Relaxed surfaces of Si3P4 (I-42m)

Miller indices refer to the conventional cell with roughly a = 5.1 Å, c = 10.2 Å. A slab's termination, or an adsorbate's site, needn't be the most stable one. Unless it was free, the lattice is the bulk crystal's, which may come from another functional.

A (001) slab (24 P and 18 Si atoms), relaxed in r2SCAN:
42
Lattice="5.1093 0 0 0 10.2185 0 0 0 29.0612" pbc="T T F"
Si 0.59 0.67 7.254
P 3.707 1.359 8.008
P 0.769 4.336 8.049
P 1.274 8.866 8.005
P 4.223 5.924 8.067
Si 5.023 2.653 9.379
Si 2.502 5.114 9.427
Si 5.104 7.591 9.407
Si 2.521 10.204 9.381
P 1.126 1.234 10.715
P 3.905 9.005 10.742
P 3.783 3.881 10.821
P 1.224 6.34 10.824
Si 2.461 2.518 12.001
Si 2.554 7.697 11.986
P 3.864 1.181 13.16
P 1.115 3.904 13.161
P 3.884 6.307 13.151
P 1.175 9.045 13.152
Si 5.049 2.548 14.545
Si 2.494 5.116 14.516
Si 5.079 7.669 14.514
Si 2.525 10.213 14.547
P 1.33 1.357 15.911
P 3.67 3.76 15.9
P 1.31 6.483 15.901
P 3.729 8.838 15.909
Si 5.016 5.146 17.061
Si 5.108 10.185 17.075
P 3.779 1.324 18.237
P 1.229 3.783 18.241
P 3.681 6.43 18.346
P 1.35 8.878 18.319
Si 5.057 2.55 19.634
Si 2.55 0.073 19.654
Si 2.469 5.011 19.682
Si 5.076 7.678 19.68
P 1.668 1.74 20.994
P 3.324 3.328 21.012
P 1.152 6.304 21.053
P 3.829 9.017 21.056
Si 3.145 6.994 21.807

A (001) slab (12 P and 9 Si atoms), relaxed in r2SCAN with the first 7 atoms held:
21
Lattice="5.1093 0 0 0 5.1093 0 0 0 27.877" pbc="T T F"
Si 2.555 2.555 11.974
P 1.198 1.198 13.158
P 3.912 3.912 13.158
Si 2.555 0 14.531
Si 0 2.555 14.531
P 3.752 1.357 15.903
P 1.357 3.752 15.903
Si 4.437 0.672 7.227
P 1.311 1.343 8.027
P 3.767 3.798 8.027
Si 2.517 0.006 9.414
Si 5.104 2.592 9.414
P 3.901 1.208 10.775
P 1.178 3.932 10.823
Si 0 0 17.117
P 1.468 1.467 18.168
P 3.642 3.642 18.168
Si 0.001 2.555 19.564
Si 2.555 5.109 19.564
P 4.297 0.813 20.921
P 0.811 4.298 20.92

A (100) slab (20 P and 15 Si atoms), relaxed in r2SCAN:
35
Lattice="5.1093 0 0 0 10.2275 0 0 0 26.6525" pbc="T T F"
P 0.804 0.814 6.934
P 4.305 9.413 6.934
Si 2.555 0 8.257
Si 5.027 2.364 8.339
Si 0.082 7.863 8.339
P 1.36 3.842 9.265
P 3.749 6.385 9.265
P 3.772 1.176 9.715
P 1.337 9.051 9.715
Si 0 5.114 10.597
Si 2.497 2.629 10.815
Si 2.612 7.598 10.815
P 1.173 1.244 12.008
P 3.936 8.983 12.008
P 3.777 4.008 12.065
P 1.332 6.219 12.065
Si 2.555 0 13.326
Si 0 2.651 13.326
Si 0 7.577 13.326
P 3.936 1.244 14.645
P 1.332 4.008 14.587
P 3.777 6.219 14.587
P 1.173 8.983 14.645
Si 2.612 2.629 15.837
Si 2.497 7.598 15.837
Si 0 5.114 16.056
P 1.337 1.176 16.937
P 3.772 9.051 16.937
P 3.749 3.842 17.387
P 1.36 6.385 17.387
Si 0.082 2.364 18.314
Si 5.027 7.863 18.314
Si 2.555 0 18.396
P 4.305 0.814 19.718
P 0.804 9.413 19.718

A (110) slab (32 P and 24 Si atoms), relaxed in r2SCAN:
56
Lattice="7.2256 0 0 0 10.2275 0 0 0 28.1711" pbc="T T F"
P 1.753 6.163 7.044
P 3.644 0.861 7.421
P 7.119 3.195 7.712
Si 7.091 5.489 7.838
P 0.042 9.148 8.449
P 3.608 3.95 8.453
Si 2.031 2.317 8.575
Si 5.145 2.278 8.632
Si 5.547 7.64 8.571
Si 1.881 7.801 8.561
P 3.75 9.155 8.696
Si 0.001 0.005 10.45
Si 3.586 5.184 10.373
P 1.723 6.455 10.405
P 1.917 1.197 10.529
P 5.491 6.394 10.457
P 5.3 1.16 10.574
P 0 4.031 12.12
P 3.612 9.091 12.187
Si 1.792 2.633 12.266
Si 5.429 2.636 12.263
P 3.606 4.001 12.303
Si 1.826 7.7 12.305
Si 5.407 7.712 12.303
P 0.008 9.056 12.368
Si 3.61 0.074 14.091
P 1.683 1.243 14.056
P 5.533 1.257 14.062
Si 0.002 5.188 14.08
P 1.929 6.357 14.115
P 5.306 6.37 14.109
P 3.605 3.942 15.803
Si 1.787 2.586 15.866
Si 5.431 2.598 15.868
Si 1.82 7.747 15.905
Si 5.409 7.75 15.908
P 0.007 9.115 15.869
P 0.001 3.977 15.985
P 3.613 9.145 16.051
P 1.696 6.311 17.642
P 5.539 6.274 17.597
P 5.347 1.28 17.714
Si 3.612 5.119 17.722
Si 0.026 0.07 17.799
P 1.89 1.341 17.766
P 7.088 4.041 19.475
Si 5.693 7.392 19.539
Si 5.291 2.526 19.6
Si 1.732 2.687 19.61
Si 1.582 7.431 19.596
P 3.571 4.034 19.722
P 0.005 9.064 19.718
Si 3.748 0.376 20.333
P 3.719 8.309 20.459
P 7.194 5.975 20.75
P 1.86 1.049 21.127

A (211) slab (40 P and 30 Si atoms), relaxed in r2SCAN with the first 28 atoms held:
70
Lattice="9.5609 0 0 -0.0096 12.5224 0 0 0 24.8698" pbc="T T F"
Si 2.045 5.217 10.428
Si 2.041 11.478 10.428
P 2.639 1.119 10.791
P 2.634 7.381 10.791
Si 8.196 -0.001 10.986
Si 8.191 6.26 10.986
P 9.013 2.074 11.32
P 9.008 8.335 11.32
Si 4.78 1.042 11.543
Si 4.776 7.304 11.543
P 5.454 3.206 11.697
P 5.449 9.467 11.697
P 2.012 4.031 12.365
P 2.007 10.292 12.365
Si 7.511 3.129 12.658
Si 7.506 9.39 12.658
P 8.099 5.293 13.021
P 8.094 11.554 13.021
Si 4.095 4.172 13.216
Si 4.091 10.434 13.216
P 4.912 6.248 13.55
P 4.908 12.509 13.55
Si 0.68 5.216 13.773
Si 0.675 11.477 13.773
P 1.359 1.118 13.927
P 1.354 7.38 13.927
P 7.477 1.943 14.595
P 7.472 8.204 14.595
P 4.327 7.243 7.249
Si 4.473 4.945 7.302
P 4.414 0.642 7.365
P 0.771 1.895 7.701
P 8.855 6.496 7.675
P 7.265 3.285 7.786
P 0.543 8.353 7.8
P 6.909 9.684 8.016
Si 6.136 1.624 8.321
Si 6.375 7.52 8.341
Si 5.119 11.203 8.604
Si 2.745 1.895 8.683
Si 2.752 8.147 8.705
P 3.035 10.402 8.672
P 3.363 4.092 8.984
Si 9.023 2.892 9.139
Si 8.826 9.475 9.366
P 9.548 11.602 9.421
P 9.463 5.219 9.487
P 6.196 0.133 10.021
P 6.129 6.167 10.112
Si 3.431 0.966 14.937
Si 3.381 7.258 14.927
P 4.004 3.143 15.303
P 3.979 9.42 15.283
Si 9.479 2.04 15.5
Si 9.529 8.348 15.485
P 0.745 4.17 15.809
P 0.562 10.52 15.811
Si 6.166 2.955 16.074
Si 6.062 8.956 16.156
Si 8.136 11.565 16.332
Si 8.77 5.585 16.64
P 3.638 12.206 16.69
Si 5.829 12.19 16.707
P 3.432 6.145 16.841
Si 5.472 6.715 16.798
P 6.761 4.925 17.151
P 8.846 0.955 17.458
P 9.243 7.475 17.494
P 6.674 1.5 17.784
P 6.777 10.375 17.794
